Relaxed surfaces of SrLaO4 (Cm)

Miller indices refer to the conventional cell with roughly a = 7.0 Å, b = 4.1 Å, c = 7.0 Å, beta = 96.7°. A slab's termination, or an adsorbate's site, needn't be the most stable one. Unless it was free, the lattice is the bulk crystal's, which may come from another functional.

A (11-1) slab (4 La, 16 O and 4 Sr atoms, net moment 4 μB), relaxed in r2SCAN with the first 12 atoms held:
24
Lattice="4.0335 0 0 1.0754 7.582 0 0 0 27.2925" pbc="T T F"
O 1.854 3.799 11.072
O 4.981 7.069 11.676
Sr 1.86 1.426 12.121
La 3.874 4.566 12.055
O 1.862 6.552 12.501
O 3.885 2.506 12.969
O 3.763 5.231 14.324
O 1.781 0.918 14.928
La 1.75 5.997 15.307
Sr 3.769 2.857 15.373
O 2.696 0.401 15.753
O 1.761 3.937 16.22
O 4.003 2.319 8.03
O 3.068 5.709 8.336
La 1.99 3.111 8.776
Sr 3.996 0.066 8.952
O 3.953 5.218 9.205
O 1.991 1.019 9.769
O 1.621 6.733 17.547
O 3.747 2.362 18.334
La 3.654 7.447 18.468
Sr 1.62 4.347 18.64
O 0.573 1.774 19.181
O 3.648 5.514 19.337

A (010) slab (6 La, 24 O and 6 Sr atoms, net moment 6 μB), relaxed in r2SCAN:
36
Lattice="7.0071 0 0 0.9597 6.8569 0 0 0 25.9895" pbc="T T F"
O 5.777 2.458 7.705
O 4.799 1.561 7.817
O 1.36 4.464 7.784
La 3.486 4.204 7.882
O 3.436 6.426 8.039
Sr 1.014 6.843 7.995
Sr 7.487 3.491 9.835
La 3.063 0.763 9.891
O 0.793 1.091 9.931
O 3.083 3.18 9.873
O 5.331 5.072 9.869
O 6.267 6.041 9.87
O 5.758 2.612 11.934
O 1.279 4.518 11.914
Sr 7.012 0.088 12.002
O 4.816 1.666 11.99
La 3.519 4.235 11.952
O 3.541 6.599 11.98
La 3.039 0.807 14.037
O 3.061 3.17 14.01
Sr 7.492 3.516 13.988
O 5.296 5.095 14
O 0.799 1.09 14.075
O 6.238 6.04 14.055
O 4.851 1.643 16.12
O 5.787 2.613 16.12
La 3.543 4.191 16.099
O 1.272 4.519 16.058
O 3.563 6.608 16.116
Sr 7.007 0.062 16.154
O 2.956 2.998 17.951
Sr 0.534 3.414 17.994
La 3.007 0.775 18.107
O 0.881 1.036 18.205
O 5.278 4.99 18.173
O 6.257 5.887 18.285

A (201) slab (4 La, 16 O and 4 Sr atoms, net moment 4 μB), relaxed in r2SCAN with the first 10 atoms held:
24
Lattice="4.1398 0 0 2.0699 8.2346 0 0 0 26.3634" pbc="T T F"
Sr 2.07 4.543 11.318
O 4.14 2.582 11.425
O 4.14 1.33 11.889
La 4.14 7.588 11.94
O 2.07 6.734 12.709
O 2.07 3.818 13.655
Sr 4.14 2.68 14.236
O 2.07 0.718 14.342
O 4.14 7.701 14.806
La 2.07 5.724 14.857
O 2.07 7.653 7.956
O 2.07 4.457 8.342
Sr 4.14 6.47 8.403
O 2.07 3.169 8.683
La 4.14 1.235 9.082
O 2.07 0.43 9.837
O 4.14 5.688 10.695
O 4.14 4.857 15.623
O 4.14 1.907 16.512
Sr 2.07 0.867 17.077
O 2.07 7.188 17.279
O 2.07 5.926 17.676
La 4.14 3.794 17.767
O 2.07 2.978 18.321

A (001) slab (4 La, 16 O and 4 Sr atoms, net moment 4 μB), relaxed in r2SCAN with the first 12 atoms held:
24
Lattice="4.1398 0 0 0 6.9237 0 0 0 30.3245" pbc="T T F"
O 0 1.036 12.816
O 2.07 4.498 12.816
La 2.07 2.143 13.121
La 0 5.605 13.121
O 0 3.25 14.759
O 2.07 6.712 14.759
O 2.07 0.854 15.565
O 0 4.315 15.565
Sr 0 1.999 17.16
Sr 2.07 5.461 17.16
O 2.07 3.102 17.807
O 0 6.564 17.807
O 0 2.342 7.953
O 0 3.373 8.743
Sr 2.07 4.422 10.234
Sr 0 1.075 10.267
O 0 5.628 10.792
O 2.07 2.109 10.851
O 0 2.032 19.719
O 2.07 5.422 19.869
La 2.07 3.061 20.038
La 0 6.642 20.049
O 2.07 0.772 21.506
O 2.07 1.796 22.345
